Relaxed structures from a DFT study of CH3C(C)O adsorbed on Rh(111)

They can include metastable forms and reference structures, such as a clean host or a free molecule. Learned potentials proposed many of the starting structures, and made any amorphous part.

A slab (C3H3ORh64), relaxed in rev-vdW-DF2 with the first 32 atoms held:
71
Lattice="10.7803 0 0 -5.3901 9.336 0 0 0 25" pbc="T T F"
Rh 0 1.556 6
Rh 2.695 1.556 6
Rh 5.39 1.556 6
Rh 8.085 1.556 6
Rh -1.347 3.89 6
Rh 1.347 3.89 6
Rh 4.043 3.89 6
Rh 6.738 3.89 6
Rh -2.695 6.224 6
Rh 0 6.224 6
Rh 2.695 6.224 6
Rh 5.39 6.224 6
Rh -4.043 8.558 6
Rh -1.348 8.558 6
Rh 1.348 8.558 6
Rh 4.043 8.558 6
Rh 1.347 0.778 8.2
Rh 4.043 0.778 8.2
Rh 6.738 0.778 8.2
Rh 9.433 0.778 8.2
Rh 0 3.112 8.2
Rh 2.695 3.112 8.2
Rh 5.39 3.112 8.2
Rh 8.085 3.112 8.2
Rh -1.347 5.446 8.2
Rh 1.347 5.446 8.2
Rh 4.043 5.446 8.2
Rh 6.738 5.446 8.2
Rh -2.695 7.78 8.2
Rh 0 7.78 8.2
Rh 2.695 7.78 8.2
Rh 5.39 7.78 8.2
Rh 6.722 2.324 10.342
Rh 5.386 4.666 10.344
Rh 2.689 0.006 10.368
Rh 10.776 0.002 10.363
Rh 1.348 2.342 10.367
Rh 4.045 2.347 10.379
Rh 9.424 2.34 10.363
Rh -0.002 4.671 10.373
Rh 2.708 4.669 10.38
Rh 8.076 4.678 10.372
Rh -1.384 6.987 10.415
Rh 1.337 6.997 10.363
Rh 4.038 7.001 10.36
Rh 6.735 7.002 10.37
Rh -0.015 9.333 10.363
Rh 2.685 9.334 10.362
Rh 5.387 1.518 12.528
Rh 8.082 1.543 12.536
Rh 0 1.57 12.526
Rh 2.703 1.586 12.539
Rh 6.812 3.825 12.541
Rh -1.33 3.881 12.534
Rh 1.366 3.894 12.543
Rh -0.006 6.221 12.539
Rh 2.652 6.256 12.527
Rh 5.362 6.301 12.537
Rh -4.053 8.605 12.526
Rh -1.359 8.565 12.532
Rh 1.336 8.56 12.529
Rh 4.024 8.582 12.529
Rh 4.05 3.906 12.695
Rh -2.705 6.228 12.686
C 5.553 4.701 13.744
O -3.484 6.071 14.633
C 6.035 5.718 14.675
H 4.168 5.915 15.721
C 5.222 6.196 15.839
H 5.311 7.287 15.94
H 5.618 5.736 16.759

A slab (C3H3ORh64), relaxed in rev-vdW-DF2 with the first 32 atoms held:
71
Lattice="10.7803 0 0 -5.3901 9.336 0 0 0 25" pbc="T T F"
Rh 0 1.556 6
Rh 2.695 1.556 6
Rh 5.39 1.556 6
Rh 8.085 1.556 6
Rh -1.347 3.89 6
Rh 1.347 3.89 6
Rh 4.043 3.89 6
Rh 6.738 3.89 6
Rh -2.695 6.224 6
Rh 0 6.224 6
Rh 2.695 6.224 6
Rh 5.39 6.224 6
Rh -4.043 8.558 6
Rh -1.348 8.558 6
Rh 1.348 8.558 6
Rh 4.043 8.558 6
Rh 1.347 0.778 8.2
Rh 4.043 0.778 8.2
Rh 6.738 0.778 8.2
Rh 9.433 0.778 8.2
Rh 0 3.112 8.2
Rh 2.695 3.112 8.2
Rh 5.39 3.112 8.2
Rh 8.085 3.112 8.2
Rh -1.347 5.446 8.2
Rh 1.347 5.446 8.2
Rh 4.043 5.446 8.2
Rh 6.738 5.446 8.2
Rh -2.695 7.78 8.2
Rh 0 7.78 8.2
Rh 2.695 7.78 8.2
Rh 5.39 7.78 8.2
Rh 2.691 0.005 10.363
Rh 5.386 0.003 10.37
Rh 8.081 0 10.366
Rh 10.773 0.004 10.366
Rh -1.35 2.337 10.366
Rh 1.353 2.34 10.371
Rh 4.032 2.339 10.364
Rh 6.731 2.338 10.364
Rh 0.002 4.676 10.364
Rh 2.686 4.67 10.356
Rh 5.378 4.673 10.367
Rh 8.08 4.671 10.37
Rh -1.349 7.004 10.362
Rh 1.341 6.997 10.364
Rh 4.038 6.993 10.374
Rh 6.73 7.003 10.362
Rh 2.689 1.522 12.53
Rh -0.008 1.564 12.536
Rh 5.384 1.559 12.539
Rh 8.078 1.56 12.531
Rh -1.349 3.89 12.536
Rh 6.735 3.894 12.537
Rh -2.704 6.227 12.53
Rh 5.417 6.245 12.53
Rh -0.046 6.251 12.528
Rh -4.05 8.562 12.528
Rh -1.354 8.565 12.53
Rh 1.346 8.561 12.537
Rh 4.035 8.566 12.536
Rh 1.302 3.875 12.613
Rh 4.086 3.866 12.604
Rh 2.686 6.276 12.609
C 2.717 4.678 13.768
C 2.705 4.626 15.269
H 4.737 5.235 15.618
O 1.863 3.932 15.82
H 3.534 6.516 15.828
C 3.728 5.446 16.007
H 3.675 5.23 17.08

A slab (C3H3ORh64), relaxed in rev-vdW-DF2 with the first 32 atoms held:
71
Lattice="10.7803 0 0 -5.3901 9.336 0 0 0 25" pbc="T T F"
Rh 0 1.556 6
Rh 2.695 1.556 6
Rh 5.39 1.556 6
Rh 8.085 1.556 6
Rh -1.347 3.89 6
Rh 1.347 3.89 6
Rh 4.043 3.89 6
Rh 6.738 3.89 6
Rh -2.695 6.224 6
Rh 0 6.224 6
Rh 2.695 6.224 6
Rh 5.39 6.224 6
Rh -4.043 8.558 6
Rh -1.348 8.558 6
Rh 1.348 8.558 6
Rh 4.043 8.558 6
Rh 1.347 0.778 8.2
Rh 4.043 0.778 8.2
Rh 6.738 0.778 8.2
Rh 9.433 0.778 8.2
Rh 0 3.112 8.2
Rh 2.695 3.112 8.2
Rh 5.39 3.112 8.2
Rh 8.085 3.112 8.2
Rh -1.347 5.446 8.2
Rh 1.347 5.446 8.2
Rh 4.043 5.446 8.2
Rh 6.738 5.446 8.2
Rh -2.695 7.78 8.2
Rh 0 7.78 8.2
Rh 2.695 7.78 8.2
Rh 5.39 7.78 8.2
Rh 5.382 0.017 10.342
Rh 8.076 0.004 10.344
Rh 2.689 0.011 10.362
Rh 10.775 0.006 10.361
Rh 1.339 2.346 10.362
Rh 4.037 2.347 10.361
Rh 6.738 2.326 10.373
Rh 9.417 2.321 10.387
Rh -0.007 4.67 10.368
Rh 2.693 4.707 10.416
Rh 5.387 4.669 10.37
Rh 8.082 4.664 10.367
Rh -1.347 7.006 10.363
Rh 1.355 7.007 10.379
Rh 4.038 7.001 10.363
Rh 6.733 7.006 10.363
Rh 0.028 1.573 12.531
Rh 2.683 1.565 12.528
Rh 5.339 1.58 12.523
Rh -1.364 3.874 12.541
Rh 1.334 3.898 12.532
Rh 4.043 3.895 12.538
Rh 6.748 3.867 12.542
Rh -2.699 6.218 12.527
Rh -0.033 6.217 12.534
Rh 5.422 6.202 12.526
Rh 1.243 8.534 12.545
Rh 4.114 8.533 12.536
Rh -4.027 8.564 12.533
Rh -1.373 8.565 12.534
Rh 8.074 1.541 12.693
Rh 2.695 6.23 12.685
C 2.641 9.178 13.744
O 2.927 6.981 14.636
C 3.263 8.246 14.679
H 9.776 0.414 15.729
C 4.082 8.703 15.847
H 4.971 8.064 15.959
H 3.476 8.605 16.763

A slab (C3H3ORh64), relaxed in rev-vdW-DF2 with the first 32 atoms held:
71
Lattice="10.7803 0 0 -5.3901 9.336 0 0 0 25" pbc="T T F"
Rh 0 1.556 6
Rh 2.695 1.556 6
Rh 5.39 1.556 6
Rh 8.085 1.556 6
Rh -1.347 3.89 6
Rh 1.347 3.89 6
Rh 4.043 3.89 6
Rh 6.738 3.89 6
Rh -2.695 6.224 6
Rh 0 6.224 6
Rh 2.695 6.224 6
Rh 5.39 6.224 6
Rh -4.043 8.558 6
Rh -1.348 8.558 6
Rh 1.348 8.558 6
Rh 4.043 8.558 6
Rh 1.347 0.778 8.2
Rh 4.043 0.778 8.2
Rh 6.738 0.778 8.2
Rh 9.433 0.778 8.2
Rh 0 3.112 8.2
Rh 2.695 3.112 8.2
Rh 5.39 3.112 8.2
Rh 8.085 3.112 8.2
Rh -1.347 5.446 8.2
Rh 1.347 5.446 8.2
Rh 4.043 5.446 8.2
Rh 6.738 5.446 8.2
Rh -2.695 7.78 8.2
Rh 0 7.78 8.2
Rh 2.695 7.78 8.2
Rh 5.39 7.78 8.2
Rh 0.004 0.006 10.368
Rh 2.691 0.003 10.356
Rh 5.38 0.008 10.363
Rh 8.081 0.003 10.37
Rh -1.349 2.335 10.361
Rh 1.345 2.327 10.369
Rh 4.042 2.327 10.369
Rh 6.731 2.337 10.362
Rh -0.005 4.671 10.37
Rh 2.691 4.668 10.366
Rh 5.382 4.673 10.367
Rh 8.08 4.673 10.363
Rh -4.037 7.007 10.37
Rh -1.359 7.009 10.364
Rh 1.34 7.006 10.365
Rh 4.04 7.006 10.366
Rh -0.047 1.583 12.529
Rh 5.417 1.578 12.53
Rh 8.075 1.559 12.53
Rh -1.355 3.897 12.53
Rh 1.343 3.897 12.536
Rh 4.031 3.893 12.537
Rh 6.729 3.895 12.529
Rh -2.701 6.191 12.53
Rh -0.008 6.23 12.538
Rh 2.688 6.228 12.53
Rh 5.38 6.231 12.537
Rh 1.338 8.563 12.538
Rh 4.034 8.558 12.537
Rh 2.684 1.608 12.61
Rh -4.094 8.541 12.606
Rh -1.309 8.535 12.611
C 2.676 0.009 13.768
C -2.72 9.287 15.27
H 0.654 0.628 15.592
H 1.897 1.866 15.826
O -1.908 8.566 15.83
C 1.663 0.802 15.997
H 1.693 0.58 17.07

A slab (C3H3ORh64), relaxed in rev-vdW-DF2 with the first 32 atoms held:
71
Lattice="10.7803 0 0 -5.3901 9.336 0 0 0 25" pbc="T T F"
Rh 0 1.556 6
Rh 2.695 1.556 6
Rh 5.39 1.556 6
Rh 8.085 1.556 6
Rh -1.347 3.89 6
Rh 1.347 3.89 6
Rh 4.043 3.89 6
Rh 6.738 3.89 6
Rh -2.695 6.224 6
Rh 0 6.224 6
Rh 2.695 6.224 6
Rh 5.39 6.224 6
Rh -4.043 8.558 6
Rh -1.348 8.558 6
Rh 1.348 8.558 6
Rh 4.043 8.558 6
Rh 1.347 0.778 8.2
Rh 4.043 0.778 8.2
Rh 6.738 0.778 8.2
Rh 9.433 0.778 8.2
Rh 0 3.112 8.2
Rh 2.695 3.112 8.2
Rh 5.39 3.112 8.2
Rh 8.085 3.112 8.2
Rh -1.347 5.446 8.2
Rh 1.347 5.446 8.2
Rh 4.043 5.446 8.2
Rh 6.738 5.446 8.2
Rh -2.695 7.78 8.2
Rh 0 7.78 8.2
Rh 2.695 7.78 8.2
Rh 5.39 7.78 8.2
Rh 2.7 0.006 10.369
Rh 5.386 0.002 10.357
Rh 8.074 0.007 10.363
Rh 10.775 0.003 10.37
Rh 1.346 2.335 10.361
Rh 4.04 2.327 10.369
Rh 6.737 2.327 10.37
Rh 9.426 2.336 10.362
Rh -0.005 4.673 10.362
Rh 2.691 4.671 10.37
Rh 5.386 4.669 10.366
Rh 8.077 4.673 10.367
Rh -4.045 7.006 10.366
Rh -1.342 7.006 10.369
Rh 1.336 7.008 10.363
Rh 4.035 7.006 10.365
Rh -0.01 1.559 12.53
Rh 2.648 1.583 12.529
Rh 8.112 1.578 12.53
Rh -1.356 3.895 12.529
Rh 1.34 3.897 12.53
Rh 4.038 3.898 12.536
Rh 6.727 3.894 12.536
Rh -2.704 6.232 12.537
Rh -0.006 6.19 12.53
Rh 2.686 6.23 12.538
Rh 5.383 6.228 12.53
Rh -4.051 8.558 12.536
Rh 4.033 8.563 12.538
Rh 5.38 1.608 12.607
Rh -1.398 8.541 12.61
Rh 1.387 8.536 12.612
C 5.371 0.012 13.768
C 5.406 0.015 15.27
H 4.052 1.638 15.648
H 3.322 0.03 15.761
O 0.991 8.872 15.83
C 4.229 0.608 15.997
H 4.414 0.596 17.078
